Relaxed structures: P4/nmm ZrSiSe(001) on I-43d Bi4Ge3O12(100)

9 cells of ZrSiSe(001) on 1 of Bi4Ge3O12(100), with [010] along [001]; the film is strained by −3.3% and −3.3% in the plane and +4.7% along its normal. The learned potential PET-MAD placed the film on the substrate, for up to three pairs of terminations. DFT then relaxed up to 6 Å on each side of the interface, with the rest of the substrate held and the rest of the film rigid, and the same atoms of each slab alone.

The interface (28 Bi, 21 Ge, 84 O, 36 Se, 36 Si and 36 Zr atoms), relaxed in r2SCAN+rVV10:
241
Lattice="10.468 0 0 0 10.468 0 0 0 51.2" pbc="T T F"
O 9.669 2.538 6.844
Ge 9.348 2.388 8.434
O 3.256 8.94 8.99
O 8.295 1.269 9.229
O 1.528 1.192 9.429
Bi 6.042 0.765 9.485
Bi 9.123 9.409 9.469
O 10.043 3.359 9.735
O 5.936 2.961 9.811
O 7.115 9.294 9.903
Ge 2.521 10.261 9.864
O 9.264 7.376 10.12
O 4.109 5.184 10.199
Bi 1.587 3.169 10.406
O 1.283 5.752 10.462
Bi 3.125 7.117 10.475
O 3.936 0.549 10.682
O 1.407 9.272 10.829
Ge 5.176 4.006 10.945
Ge 10.341 6.527 11.166
O 9.271 10.016 11.511
O 6.51 0.928 11.6
O 6.502 4.785 11.867
Bi 8.541 3.481 11.966
O 9.123 5.561 12.006
Bi 7.015 6.954 11.977
O 4.261 3.139 12.226
O 0.398 3.256 12.319
O 4.772 7.237 12.319
Ge 7.817 0.037 12.378
O 0.577 7.413 12.535
Bi 4.319 0.967 12.77
O 2.165 1.359 12.845
Bi 0.817 9.573 12.857
O 2.978 9.214 13.1
O 8.497 1.341 13.348
O 7.204 9.113 13.257
Ge 1.306 2.617 13.706
Ge 3.906 7.881 13.718
O 8.594 3.926 14.105
O 7.108 6.542 14.105
O 2.214 3.925 14.445
O 3.02 6.543 14.445
Bi 4.357 4.357 14.58
Bi 0.877 6.111 14.58
O 0.403 1.874 15.011
O 4.491 2.214 15.011
Ge 7.851 5.234 15.011
O 0.743 8.254 15.011
O 4.831 8.594 15.011
Bi 8.728 1.74 15.442
Bi 6.974 8.728 15.442
O 6.542 0.403 15.577
O 9.16 10.065 15.577
O 6.543 4.491 15.917
O 9.159 5.976 15.917
Ge 5.234 1.308 16.32
Ge 0 9.159 16.32
O 3.925 4.491 16.722
O 1.309 5.976 16.722
O 3.926 0.403 17.062
O 1.308 10.065 17.062
Bi 1.74 1.74 17.197
Bi 3.494 8.728 17.197
O 10.065 1.874 17.628
O 5.976 2.214 17.628
Ge 2.617 5.234 17.628
O 9.725 8.254 17.628
O 5.637 8.594 17.628
Bi 6.111 4.357 18.059
Bi 9.591 6.111 18.059
O 8.254 3.925 18.194
O 7.448 6.543 18.194
O 1.874 3.926 18.534
O 3.36 6.542 18.534
Ge 9.159 2.617 18.936
Ge 6.543 7.851 18.936
O 1.874 1.308 19.339
O 3.36 9.16 19.339
O 8.254 1.309 19.679
O 7.448 9.159 19.679
Bi 6.111 0.877 19.814
Bi 9.591 9.591 19.814
Ge 2.617 0 20.245
O 5.976 3.02 20.245
O 10.065 3.36 20.245
O 5.637 7.108 20.245
O 9.725 7.448 20.245
Bi 1.74 3.494 20.676
Bi 3.494 6.974 20.676
O 3.926 4.831 20.811
O 1.308 5.637 20.811
O 1.298 9.728 21.131
O 3.91 0.752 21.165
Ge 5.221 3.895 21.542
Ge 10.45 6.523 21.556
O 9.208 9.912 21.897
O 6.501 0.658 21.995
O 6.479 4.779 22.349
O 9.134 5.644 22.305
Bi 6.994 6.942 22.321
Bi 8.803 3.467 22.4
O 4.787 7.111 22.784
O 4.488 3.009 22.879
Ge 7.86 0.08 22.997
O 0.504 3.663 23.011
O 0.612 7.39 22.982
O 2.963 9.184 23.239
Bi 0.782 9.762 23.225
Bi 4.32 0.818 23.265
O 2.105 1.341 23.423
O 9.047 1.38 23.511
O 7.59 8.833 23.526
Ge 3.913 7.967 24.073
Ge 1.404 2.746 24.264
O 8.227 3.775 24.48
O 6.829 6.529 24.467
Bi 4.532 4.799 24.621
O 6.966 0.481 24.693
Bi 0.7 6.162 24.909
O 3.153 6.597 24.876
O 2.604 3.827 24.973
O 4.898 8.972 25.086
Ge 7.659 5.231 25.36
O 0.37 2.233 25.548
Bi 6.961 8.91 25.532
Bi 8.735 1.783 25.606
O 9.438 10.072 25.568
O 0.968 8.146 25.685
O 9.171 5.968 25.847
O 6.236 4.608 26.208
Ge 10.277 9.02 26.635
O 9.183 8.165 27.632
Se 0.554 2.982 28.729
Se 4.052 2.987 28.664
Se 4.055 6.473 28.693
Se 0.649 10.034 28.731
Se 4.053 9.96 28.698
Se 7.542 2.992 28.756
Se 0.646 6.393 28.75
Se 7.457 6.41 28.768
Se 7.464 10.066 28.775
Zr 9.262 8.192 29.746
Zr 2.353 1.282 29.916
Zr 5.765 1.268 29.928
Zr 9.268 1.264 29.932
Zr 2.329 4.706 29.917
Zr 5.769 4.715 29.901
Zr 9.286 4.732 29.903
Zr 2.335 8.186 29.907
Zr 5.788 8.215 29.907
Si 0.564 1.235 32.076
Si 4.048 1.239 32.098
Si 7.537 1.24 32.093
Si 2.305 2.982 32.095
Si 5.794 2.989 32.095
Si 9.285 2.985 32.088
Si 0.561 4.729 32.085
Si 4.052 4.729 32.092
Si 7.537 4.73 32.081
Si 2.307 6.471 32.087
Si 5.794 6.472 32.082
Si 9.284 6.48 32.066
Si 0.555 8.214 32.053
Si 4.049 8.216 32.083
Si 7.545 8.217 32.064
Si 2.304 9.96 32.071
Si 5.794 9.962 32.087
Si 9.283 9.953 32.058
Zr 0.56 2.983 34.261
Zr 4.05 2.983 34.261
Zr 7.539 2.983 34.261
Zr 0.56 6.472 34.261
Zr 4.05 6.472 34.261
Zr 7.539 6.472 34.261
Zr 0.56 9.962 34.261
Zr 4.05 9.962 34.261
Zr 7.539 9.962 34.261
Se 2.305 1.239 35.384
Se 5.794 1.239 35.384
Se 9.283 1.239 35.384
Se 2.305 4.728 35.384
Se 5.794 4.728 35.384
Se 9.283 4.728 35.384
Se 2.305 8.217 35.384
Se 5.794 8.217 35.384
Se 9.283 8.217 35.384
Se 0.56 2.983 37.721
Se 4.049 2.983 37.721
Se 7.539 2.983 37.721
Se 0.56 6.473 37.721
Se 4.049 6.473 37.721
Se 7.539 6.473 37.721
Se 0.56 9.962 37.721
Se 4.049 9.962 37.721
Se 7.539 9.962 37.721
Zr 2.305 1.238 38.844
Zr 5.794 1.238 38.844
Zr 9.284 1.238 38.844
Zr 2.305 4.727 38.844
Zr 5.794 4.727 38.844
Zr 9.284 4.727 38.844
Zr 2.305 8.217 38.844
Zr 5.794 8.217 38.844
Zr 9.284 8.217 38.844
Si 0.561 1.234 41.013
Si 4.051 1.234 41.013
Si 7.54 1.234 41.013
Si 2.308 2.98 41.012
Si 5.798 2.98 41.012
Si 9.287 2.98 41.012
Si 0.561 4.723 41.013
Si 4.051 4.723 41.013
Si 7.54 4.723 41.013
Si 2.308 6.47 41.012
Si 5.798 6.47 41.012
Si 9.287 6.47 41.012
Si 0.561 8.213 41.013
Si 4.051 8.213 41.013
Si 7.54 8.213 41.013
Si 2.308 9.959 41.012
Si 5.798 9.959 41.012
Si 9.287 9.959 41.012
Zr 0.568 2.978 43.171
Zr 4.057 2.978 43.171
Zr 7.547 2.978 43.171
Zr 0.568 6.467 43.171
Zr 4.057 6.467 43.171
Zr 7.547 6.467 43.171
Zr 0.568 9.956 43.171
Zr 4.057 9.956 43.171
Zr 7.547 9.956 43.171
Se 2.313 1.233 44.371
Se 5.802 1.233 44.371
Se 9.291 1.233 44.371
Se 2.313 4.723 44.371
Se 5.802 4.723 44.371
Se 9.291 4.723 44.371
Se 2.313 8.212 44.371
Se 5.802 8.212 44.371
Se 9.291 8.212 44.371

The strained slab of P4/nmm ZrSiSe(001) alone (36 Se, 36 Si and 36 Zr atoms), relaxed in r2SCAN+rVV10:
108
Lattice="10.468 0 0 0 10.468 0 0 0 28.8" pbc="T T F"
Se 0.563 2.972 6.568
Se 4.052 2.972 6.568
Se 7.541 2.972 6.568
Se 0.563 6.461 6.568
Se 4.052 6.461 6.568
Se 7.541 6.461 6.568
Se 0.563 9.95 6.567
Se 4.052 9.95 6.568
Se 7.541 9.95 6.567
Zr 2.307 1.227 7.75
Zr 5.797 1.227 7.75
Zr 9.286 1.227 7.75
Zr 2.307 4.716 7.75
Zr 5.797 4.716 7.75
Zr 9.286 4.716 7.75
Zr 2.307 8.206 7.75
Zr 5.797 8.206 7.75
Zr 9.286 8.205 7.749
Si 0.562 1.226 9.931
Si 4.052 1.226 9.931
Si 7.541 1.226 9.931
Si 2.308 2.971 9.931
Si 5.797 2.971 9.931
Si 9.286 2.971 9.931
Si 0.563 4.716 9.931
Si 4.052 4.716 9.931
Si 7.541 4.716 9.931
Si 2.308 6.461 9.931
Si 5.797 6.46 9.931
Si 9.286 6.461 9.931
Si 0.562 8.205 9.931
Si 4.052 8.205 9.931
Si 7.542 8.205 9.931
Si 2.307 9.95 9.931
Si 5.797 9.95 9.931
Si 9.286 9.95 9.931
Zr 0.563 2.97 12.11
Zr 4.052 2.97 12.11
Zr 7.542 2.97 12.11
Zr 0.563 6.46 12.11
Zr 4.052 6.46 12.11
Zr 7.542 6.46 12.11
Zr 0.563 9.949 12.11
Zr 4.052 9.949 12.11
Zr 7.542 9.949 12.11
Se 2.307 1.226 13.232
Se 5.797 1.226 13.232
Se 9.286 1.226 13.232
Se 2.307 4.716 13.232
Se 5.797 4.716 13.232
Se 9.286 4.716 13.232
Se 2.307 8.205 13.232
Se 5.797 8.205 13.232
Se 9.286 8.205 13.232
Se 0.563 2.971 15.57
Se 4.052 2.971 15.57
Se 7.541 2.971 15.57
Se 0.563 6.46 15.57
Se 4.052 6.46 15.57
Se 7.541 6.46 15.57
Se 0.563 9.95 15.57
Se 4.052 9.95 15.57
Se 7.541 9.95 15.57
Zr 2.308 1.226 16.693
Zr 5.797 1.226 16.693
Zr 9.286 1.226 16.693
Zr 2.308 4.715 16.693
Zr 5.797 4.715 16.693
Zr 9.286 4.715 16.693
Zr 2.308 8.204 16.693
Zr 5.797 8.204 16.693
Zr 9.286 8.204 16.693
Si 0.564 1.222 18.862
Si 4.053 1.222 18.862
Si 7.543 1.222 18.862
Si 2.311 2.968 18.861
Si 5.801 2.968 18.861
Si 9.29 2.968 18.861
Si 0.564 4.711 18.862
Si 4.053 4.711 18.862
Si 7.543 4.711 18.862
Si 2.311 6.457 18.861
Si 5.801 6.457 18.861
Si 9.29 6.457 18.861
Si 0.564 8.2 18.862
Si 4.053 8.2 18.862
Si 7.543 8.2 18.862
Si 2.311 9.946 18.861
Si 5.801 9.946 18.861
Si 9.29 9.946 18.861
Zr 0.571 2.965 21.019
Zr 4.06 2.965 21.019
Zr 7.549 2.965 21.019
Zr 0.571 6.455 21.019
Zr 4.06 6.455 21.019
Zr 7.549 6.455 21.019
Zr 0.571 9.944 21.019
Zr 4.06 9.944 21.019
Zr 7.549 9.944 21.019
Se 2.316 1.221 22.22
Se 5.805 1.221 22.22
Se 9.294 1.221 22.22
Se 2.316 4.71 22.22
Se 5.805 4.71 22.22
Se 9.294 4.71 22.22
Se 2.316 8.199 22.22
Se 5.805 8.199 22.22
Se 9.294 8.199 22.22
